Relaxed point defects in Ti2SiC (P63/mmc)

Each is one defect in a periodic cell, named by the atoms that it adds and removes. Nearby atoms may have rearranged, and its site needn't be the most stable one. Unless it was free, the lattice is the bulk crystal's, which may come from another functional.

Hg in place of one Si atom (C24HgSi23Ti48), relaxed in PBEsol:
96
Lattice="-9.0517 -5.226 0 9.0517 -5.226 0 0 0 12.7711" pbc="T T T"
Ti 0 -6.938 1.1
Ti -7.517 -4.37 1.1
Ti 7.517 -4.37 1.1
Ti -3.013 -6.97 1.166
Ti 3.013 -6.97 1.166
Ti -4.518 -4.359 1.158
Ti 4.518 -4.359 1.158
Ti -1.509 -4.347 1.158
Ti 1.509 -4.347 1.158
Ti -3.024 -1.746 1.158
Ti 0 -1.737 1.166
Ti 3.024 -1.746 1.158
Hg 0 -8.71 3.193
Si -7.496 -6.08 3.193
Si -4.525 -6.097 3.193
Si -1.47 -6.065 3.193
Si 1.47 -6.065 3.193
Si 4.525 -6.097 3.193
Si 7.496 -6.08 3.193
Si -6.026 -3.533 3.193
Si -3.017 -3.484 3.193
Si 0 -3.483 3.193
Si 3.017 -3.484 3.193
Si 6.026 -3.533 3.193
Ti -3.013 -6.97 5.219
Ti 3.013 -6.97 5.219
Ti -4.518 -4.359 5.227
Ti 4.518 -4.359 5.227
Ti -1.509 -4.347 5.227
Ti 1.509 -4.347 5.227
Ti -3.024 -1.746 5.227
Ti 0 -1.737 5.219
Ti 3.024 -1.746 5.227
Ti 0 -6.938 5.286
Ti -7.517 -4.37 5.286
Ti 7.517 -4.37 5.286
C -1.515 -7.835 6.406
C 1.515 -7.835 6.406
C -6.024 -5.232 6.408
C -3.013 -5.228 6.389
C 0 -5.214 6.408
C 3.013 -5.228 6.389
C 6.024 -5.232 6.408
C -4.53 -2.615 6.389
C -1.509 -2.608 6.389
C 1.509 -2.608 6.389
C 4.53 -2.615 6.389
C 0 -0.007 6.406
Ti 0 -8.71 7.571
Ti -4.519 -6.101 7.56
Ti -1.515 -6.089 7.572
Ti 1.515 -6.089 7.572
Ti 4.519 -6.101 7.56
Ti -6.024 -3.482 7.572
Ti -3.017 -3.484 7.553
Ti 0 -3.476 7.56
Ti 3.017 -3.484 7.553
Ti 6.024 -3.482 7.572
Ti -1.512 -0.881 7.572
Ti 1.512 -0.881 7.572
Si -3.024 -6.964 9.578
Si 0 -6.965 9.578
Si 3.024 -6.964 9.578
Si -7.54 -4.357 9.578
Si -4.504 -4.361 9.578
Si 4.504 -4.361 9.578
Si 7.54 -4.357 9.578
Si -1.515 -4.334 9.578
Si 1.515 -4.334 9.578
Si -3.033 -1.758 9.578
Si 3.033 -1.758 9.578
Si 0 -1.75 9.578
Ti 0 -8.71 11.586
Ti -4.519 -6.101 11.596
Ti -1.515 -6.089 11.584
Ti 1.515 -6.089 11.584
Ti 4.519 -6.101 11.596
Ti -6.024 -3.482 11.584
Ti -3.017 -3.484 11.604
Ti 0 -3.476 11.596
Ti 3.017 -3.484 11.604
Ti 6.024 -3.482 11.584
Ti -1.512 -0.881 11.584
Ti 1.512 -0.881 11.584
C -6.024 -5.232 12.749
C 0 -5.214 12.749
C 6.024 -5.232 12.749
C -1.515 -7.835 12.75
C 1.515 -7.835 12.75
C -3.013 -5.228 12.768
C 3.013 -5.228 12.768
C -4.53 -2.615 12.768
C -1.509 -2.608 12.768
C 1.509 -2.608 12.768
C 4.53 -2.615 12.768
C 0 -0.007 12.75
